Relaxed structures from a DFT study of a single Cu adatom on Pd(110)

They can include metastable forms and reference structures, such as a clean host or a free molecule. Learned potentials proposed many of the starting structures, and made any amorphous part.

A clean slab (Pd84, net moment 38 μB), relaxed in r2SCAN+rVV10 with the first 36 atoms held:
84
Lattice="11.0037 0 0 0 11.6712 0 0 0 23.8" pbc="T T F"
Pd 0 0 2
Pd 2.751 0 2
Pd 5.502 0 2
Pd 8.253 0 2
Pd 0 3.89 2
Pd 2.751 3.89 2
Pd 5.502 3.89 2
Pd 8.253 3.89 2
Pd 0 7.781 2
Pd 2.751 7.781 2
Pd 5.502 7.781 2
Pd 8.253 7.781 2
Pd 1.375 1.945 3.375
Pd 4.126 1.945 3.375
Pd 6.877 1.945 3.375
Pd 9.628 1.945 3.375
Pd 1.375 5.836 3.375
Pd 4.126 5.836 3.375
Pd 6.877 5.836 3.375
Pd 9.628 5.836 3.375
Pd 1.375 9.726 3.375
Pd 4.126 9.726 3.375
Pd 6.877 9.726 3.375
Pd 9.628 9.726 3.375
Pd 0 0 4.751
Pd 2.751 0 4.751
Pd 5.502 0 4.751
Pd 8.253 0 4.751
Pd 0 3.89 4.751
Pd 2.751 3.89 4.751
Pd 5.502 3.89 4.751
Pd 8.253 3.89 4.751
Pd 0 7.781 4.751
Pd 2.751 7.781 4.751
Pd 5.502 7.781 4.751
Pd 8.253 7.781 4.751
Pd 1.375 1.945 6.135
Pd 4.126 1.945 6.135
Pd 6.877 1.945 6.135
Pd 9.628 1.945 6.135
Pd 1.375 5.836 6.135
Pd 4.126 5.836 6.135
Pd 6.877 5.836 6.135
Pd 9.628 5.836 6.135
Pd 1.375 9.726 6.135
Pd 4.126 9.726 6.135
Pd 6.877 9.726 6.135
Pd 9.628 9.726 6.135
Pd 0 0 7.497
Pd 2.751 0 7.497
Pd 5.502 0 7.497
Pd 8.253 0 7.497
Pd 0 3.89 7.497
Pd 2.751 3.89 7.497
Pd 5.502 3.89 7.497
Pd 8.253 3.89 7.497
Pd 0 7.781 7.497
Pd 2.751 7.781 7.497
Pd 5.502 7.781 7.497
Pd 8.253 7.781 7.497
Pd 1.375 1.945 8.921
Pd 4.126 1.945 8.921
Pd 6.877 1.945 8.921
Pd 9.628 1.945 8.921
Pd 1.375 5.836 8.921
Pd 4.126 5.836 8.921
Pd 6.877 5.836 8.921
Pd 9.628 5.836 8.921
Pd 1.375 9.726 8.921
Pd 4.126 9.726 8.921
Pd 6.877 9.726 8.921
Pd 9.628 9.726 8.921
Pd 0 0 10.181
Pd 2.751 0 10.181
Pd 5.502 0 10.181
Pd 8.253 0 10.181
Pd 0 3.89 10.181
Pd 2.751 3.89 10.181
Pd 5.502 3.89 10.181
Pd 8.253 3.89 10.181
Pd 0 7.781 10.181
Pd 2.751 7.781 10.181
Pd 5.502 7.781 10.181
Pd 8.253 7.781 10.181

A clean slab (Pd84), relaxed in PBEsol with the first 36 atoms held:
84
Lattice="10.9612 0 0 0 11.6262 0 0 0 23.7081" pbc="T T F"
Pd 0 0 1.992
Pd 2.74 0 1.992
Pd 5.481 0 1.992
Pd 8.221 0 1.992
Pd 0 3.875 1.992
Pd 2.74 3.875 1.992
Pd 5.481 3.875 1.992
Pd 8.221 3.875 1.992
Pd 0 7.751 1.992
Pd 2.74 7.751 1.992
Pd 5.481 7.751 1.992
Pd 8.221 7.751 1.992
Pd 1.37 1.938 3.362
Pd 4.11 1.938 3.362
Pd 6.851 1.938 3.362
Pd 9.591 1.938 3.362
Pd 1.37 5.813 3.362
Pd 4.11 5.813 3.362
Pd 6.851 5.813 3.362
Pd 9.591 5.813 3.362
Pd 1.37 9.688 3.362
Pd 4.11 9.688 3.362
Pd 6.851 9.688 3.362
Pd 9.591 9.688 3.362
Pd 0 0 4.733
Pd 2.74 0 4.733
Pd 5.481 0 4.733
Pd 8.221 0 4.733
Pd 0 3.875 4.733
Pd 2.74 3.875 4.733
Pd 5.481 3.875 4.733
Pd 8.221 3.875 4.733
Pd 0 7.751 4.733
Pd 2.74 7.751 4.733
Pd 5.481 7.751 4.733
Pd 8.221 7.751 4.733
Pd 1.37 1.938 6.112
Pd 4.11 1.938 6.112
Pd 6.851 1.938 6.112
Pd 9.591 1.938 6.112
Pd 1.37 5.813 6.112
Pd 4.11 5.813 6.112
Pd 6.851 5.813 6.112
Pd 9.591 5.813 6.112
Pd 1.37 9.688 6.112
Pd 4.11 9.688 6.112
Pd 6.851 9.688 6.112
Pd 9.591 9.688 6.112
Pd 0 0 7.464
Pd 2.74 0 7.464
Pd 5.481 0 7.464
Pd 8.221 0 7.464
Pd 0 3.875 7.464
Pd 2.74 3.875 7.464
Pd 5.481 3.875 7.464
Pd 8.221 3.875 7.464
Pd 0 7.751 7.464
Pd 2.74 7.751 7.464
Pd 5.481 7.751 7.464
Pd 8.221 7.751 7.464
Pd 1.37 1.938 8.888
Pd 4.11 1.938 8.888
Pd 6.851 1.938 8.888
Pd 9.591 1.938 8.888
Pd 1.37 5.813 8.888
Pd 4.11 5.813 8.888
Pd 6.851 5.813 8.888
Pd 9.591 5.813 8.888
Pd 1.37 9.688 8.888
Pd 4.11 9.688 8.888
Pd 6.851 9.688 8.888
Pd 9.591 9.688 8.888
Pd 0 0 10.133
Pd 2.74 0 10.133
Pd 5.481 0 10.133
Pd 8.221 0 10.133
Pd 0 3.875 10.133
Pd 2.74 3.875 10.133
Pd 5.481 3.875 10.133
Pd 8.221 3.875 10.133
Pd 0 7.751 10.133
Pd 2.74 7.751 10.133
Pd 5.481 7.751 10.133
Pd 8.221 7.751 10.133

A clean slab (Pd84, net moment 29.9 μB), relaxed in RPBE with the first 36 atoms held:
84
Lattice="11.2575 0 0 0 11.9403 0 0 0 24.3488" pbc="T T F"
Pd 0 0 2.046
Pd 2.814 0 2.046
Pd 5.629 0 2.046
Pd 8.443 0 2.046
Pd 0 3.98 2.046
Pd 2.814 3.98 2.046
Pd 5.629 3.98 2.046
Pd 8.443 3.98 2.046
Pd 0 7.96 2.046
Pd 2.814 7.96 2.046
Pd 5.629 7.96 2.046
Pd 8.443 7.96 2.046
Pd 1.407 1.99 3.453
Pd 4.222 1.99 3.453
Pd 7.036 1.99 3.453
Pd 9.85 1.99 3.453
Pd 1.407 5.97 3.453
Pd 4.222 5.97 3.453
Pd 7.036 5.97 3.453
Pd 9.85 5.97 3.453
Pd 1.407 9.95 3.453
Pd 4.222 9.95 3.453
Pd 7.036 9.95 3.453
Pd 9.85 9.95 3.453
Pd 0 0 4.861
Pd 2.814 0 4.861
Pd 5.629 0 4.861
Pd 8.443 0 4.861
Pd 0 3.98 4.861
Pd 2.814 3.98 4.861
Pd 5.629 3.98 4.861
Pd 8.443 3.98 4.861
Pd 0 7.96 4.861
Pd 2.814 7.96 4.861
Pd 5.629 7.96 4.861
Pd 8.443 7.96 4.861
Pd 1.407 1.99 6.275
Pd 4.222 1.99 6.275
Pd 7.036 1.99 6.275
Pd 9.85 1.99 6.275
Pd 1.407 5.97 6.275
Pd 4.222 5.97 6.275
Pd 7.036 5.97 6.275
Pd 9.85 5.97 6.275
Pd 1.407 9.95 6.275
Pd 4.222 9.95 6.275
Pd 7.036 9.95 6.275
Pd 9.85 9.95 6.275
Pd 0 0 7.67
Pd 2.814 0 7.67
Pd 5.629 0 7.67
Pd 8.443 0 7.67
Pd 0 3.98 7.67
Pd 2.814 3.98 7.67
Pd 5.629 3.98 7.67
Pd 8.443 3.98 7.67
Pd 0 7.96 7.67
Pd 2.814 7.96 7.67
Pd 5.629 7.96 7.67
Pd 8.443 7.96 7.67
Pd 1.407 1.99 9.124
Pd 4.222 1.99 9.124
Pd 7.036 1.99 9.124
Pd 9.85 1.99 9.124
Pd 1.407 5.97 9.124
Pd 4.222 5.97 9.124
Pd 7.036 5.97 9.124
Pd 9.85 5.97 9.124
Pd 1.407 9.95 9.124
Pd 4.222 9.95 9.124
Pd 7.036 9.95 9.124
Pd 9.85 9.95 9.124
Pd 0 0 10.414
Pd 2.814 0 10.414
Pd 5.629 0 10.414
Pd 8.443 0 10.414
Pd 0 3.98 10.414
Pd 2.814 3.98 10.414
Pd 5.629 3.98 10.414
Pd 8.443 3.98 10.414
Pd 0 7.96 10.414
Pd 2.814 7.96 10.414
Pd 5.629 7.96 10.414
Pd 8.443 7.96 10.414
